Relaxed crystal structures

Sr12Fe8O27 (P-1), relaxed in r2SCAN+U:
{"group": "P-1", "cell": {"a": 7.74, "b": 8.645, "c": 10.436, "alpha": 94.73, "beta": 100.7, "gamma": 116.58}, "sites": [["Sr", "2i", 0.0137, 0.3432, 0.366], ["Sr", "2i", 0.113, 0.7423, 0.9999], ["Sr", "2i", 0.2373, 0.1594, 0.634], ["Sr", "2i", 0.2602, 0.84, 0.3627], ["Sr", "2i", 0.3705, 0.2573, 1], ["Sr", "2i", 0.4886, 0.6586, 0.6342], ["Fe", "2i", 0.0714, 0.0481, 0.192], ["Fe", "2i", 0.179, 0.4539, 0.8062], ["Fe", "2i", 0.3239, 0.5501, 0.1937], ["Fe", "2i", 0.4218, 0.948, 0.7932], ["O", "1a", 0, 0, 0], ["O", "2i", 0.0527, 0.1997, 0.8081], ["O", "2i", 0.0717, 0.5474, 0.1914], ["O", "2i", 0.1122, 0.413, 0.6143], ["O", "2i", 0.1418, 0.0965, 0.3834], ["O", "2i", 0.194, 0.9548, 0.8204], ["O", "2i", 0.1958, 0.2955, 0.192], ["O", "2i", 0.2474, 0.4958, 0.0004], ["O", "2i", 0.3133, 0.7154, 0.8219], ["O", "2i", 0.3294, 0.0454, 0.1815], ["O", "2i", 0.3477, 0.8998, 0.6037], ["O", "2i", 0.4006, 0.6042, 0.3856], ["O", "2i", 0.429, 0.4527, 0.8097], ["O", "2i", 0.4475, 0.8047, 0.1788]]}

Sr2LaFe2O7 (I4/mmm), relaxed in r2SCAN+U:
{"group": "I4/mmm", "cell": {"a": 3.88, "c": 20.297}, "sites": [["Sr", "4e", 0, 0, 0.1838], ["La", "2a", 0, 0, 0], ["Fe", "4e", 0, 0, 0.401], ["O", "2b", 0, 0, 0.5], ["O", "4e", 0, 0, 0.3053], ["O", "8g", 0, 0.5, 0.0915]]}

Sr3CuFe2O8 (Pmm2), relaxed in r2SCAN+U:
{"group": "Pmm2", "cell": {"a": 3.84, "b": 11.77, "c": 3.764}, "sites": [["Sr", "1a", 0, 0, 0], ["Sr", "2g", 0, 0.3271, 0.0011], ["Cu", "1d", 0.5, 0.5, 0.507], ["Fe", "2h", 0.5, 0.1663, 0.5], ["O", "1b", 0, 0.5, 0.537], ["O", "1c", 0.5, 0, 0.4997], ["O", "2g", 0, 0.1684, 0.5011], ["O", "2h", 0.5, 0.1715, 0.9999], ["O", "2h", 0.5, 0.3431, 0.4946]]}

SrFeSbO5 (C2/c), relaxed in r2SCAN+U:
{"group": "C2/c", "cell": {"a": 6.887, "b": 9.395, "c": 7.4, "beta": 113.45}, "sites": [["Sr", "4e", 0, 0.3328, 0.25], ["Fe", "4e", 0, 0.6869, 0.25], ["Sb", "4a", 0, 0, 0], ["O", "4e", 0, 0.0696, 0.25], ["O", "8f", 0.0979, 0.1963, 0.5974], ["O", "8f", 0.1994, 0.4416, 0.9185]]}

SrFeSbO5 (Pbam), relaxed in r2SCAN+U:
{"group": "Pbam", "cell": {"a": 7.788, "b": 8.87, "c": 6.124}, "sites": [["Sr", "4g", 0.1291, 0.1627, 0], ["Sb", "4f", 0, 0.5, 0.2526], ["Fe", "4h", 0.4006, 0.3603, 0.5], ["O", "4e", 0, 0, 0.2903], ["O", "4g", 0.1559, 0.4451, 0], ["O", "4h", 0.158, 0.4334, 0.5], ["O", "8i", 0.4035, 0.202, 0.2582]]}

SrFeSbO5 (P-1), relaxed in r2SCAN+U:
{"group": "P-1", "cell": {"a": 5.912, "b": 5.705, "c": 7.383, "alpha": 100.79, "beta": 105.78, "gamma": 108.04}, "sites": [["Sr", "2i", 0.6773, 0.3459, 0.2197], ["Fe", "2i", 0.3154, 0.687, 0.2627], ["Sb", "1a", 0, 0, 0], ["Sb", "1b", 0, 0, 0.5], ["O", "2i", 0.9321, 0.0741, 0.2456], ["O", "2i", 0.8867, 0.2854, 0.5838], ["O", "2i", 0.6962, 0.0791, 0.8859], ["O", "2i", 0.7706, 0.6286, 0.9321], ["O", "2i", 0.3513, 0.2576, 0.5906]]}
